Relaxed point defects in ZnMg4Se5 (Cmc21)

Each is one defect in a periodic cell, named by the atoms that it adds and removes. Nearby atoms may have rearranged, and its site needn't be the most stable one. Unless it was free, the lattice is the bulk crystal's, which may come from another functional.

One Zn vacancy (Mg32Se40Zn7), relaxed in r2SCAN:
79
Lattice="-10.459 -3.6159 -6.7608 10.459 3.6159 -6.7608 10.459 -10.8477 -13.5215" pbc="T T T"
Mg 8.356 -8.42 -23.762
Mg 6.312 -11.991 -23.661
Se 6.276 -9.593 -22.781
Se 10.448 -9.606 -22.676
Mg 6.354 -9.615 -20.2
Zn 10.466 -9.577 -20.191
Mg 8.424 -6.045 -20.189
Se 6.307 -12.065 -19.475
Se 2.021 -12.047 -19.511
Se 16.768 -8.435 -19.468
Se 4.223 -8.415 -19.425
Se 8.491 -8.48 -19.238
Se 12.45 -8.485 -19.249
Mg 2.074 -12.042 -17.011
Mg 6.258 -12.076 -16.924
Zn -0.009 -8.468 -16.853
Mg 4.127 -8.467 -16.856
Mg 2.073 -4.978 -16.943
Mg 6.341 -4.86 -16.885
Zn 10.46 -4.843 -16.875
Mg 14.575 -4.841 -16.848
Mg 8.379 -8.542 -16.594
Mg 12.538 -8.537 -16.606
Se 2.082 -2.504 -16.308
Se 4.214 -6.039 -16.05
Se 1.99 -9.653 -16.018
Se 6.212 -9.694 -15.998
Se -2.018 -9.643 -16.018
Se 0.003 -6.159 -15.983
Se 8.474 -6.039 -16.032
Se 12.441 -6.038 -16.02
Se 10.461 -10.195 -15.784
Mg 2.005 -2.241 -13.769
Se -0.002 -0.47 -13.628
Zn 0.002 -5.995 -13.515
Mg 4.093 -5.99 -13.477
Zn 10.46 -2.495 -13.534
Mg 6.267 -2.406 -13.549
Mg 14.64 -2.4 -13.528
Mg 1.994 -9.662 -13.427
Mg 6.282 -9.555 -13.406
Mg 8.378 -6.038 -13.425
Mg 12.538 -6.029 -13.415
Se -1.953 -4.67 -12.769
Se 1.954 -4.676 -12.766
Se 8.45 -1.284 -12.766
Se 12.462 -1.276 -12.751
Se -4.161 -8.419 -12.698
Se 4.09 -8.428 -12.652
Se 8.412 -8.436 -12.738
Se 6.232 -4.807 -12.699
Se 4.133 -1.209 -12.743
Se -0.022 -8.296 -12.58
Se 10.454 -4.743 -12.565
Mg -6.245 -4.841 -10.207
Mg -2.001 -4.849 -10.188
Mg 2.018 -4.85 -10.185
Mg 8.402 -1.363 -10.199
Mg 4.159 -1.168 -10.17
Mg 6.312 -4.856 -10.135
Se 8.397 1.101 -9.534
Se -4.134 -6.018 -9.365
Zn 0.009 -1.12 -9.357
Se 4.151 -5.998 -9.339
Se -6.193 -2.448 -9.288
Se -2.014 -2.388 -9.339
Se 2.03 -2.391 -9.337
Se 6.246 -2.419 -9.338
Se 4.147 1.228 -9.283
Se 0.007 -6.144 -9.25
Mg 8.437 1.389 -6.998
Mg 6.398 -2.366 -6.773
Mg -2.076 -2.45 -6.731
Mg 2.131 -2.445 -6.732
Mg -6.335 -2.341 -6.696
Mg 4.136 1.251 -6.705
Se 4.239 -1.21 -5.997
Se 0.026 -1.137 -5.994
Zn 0.004 -1.457 -3.567
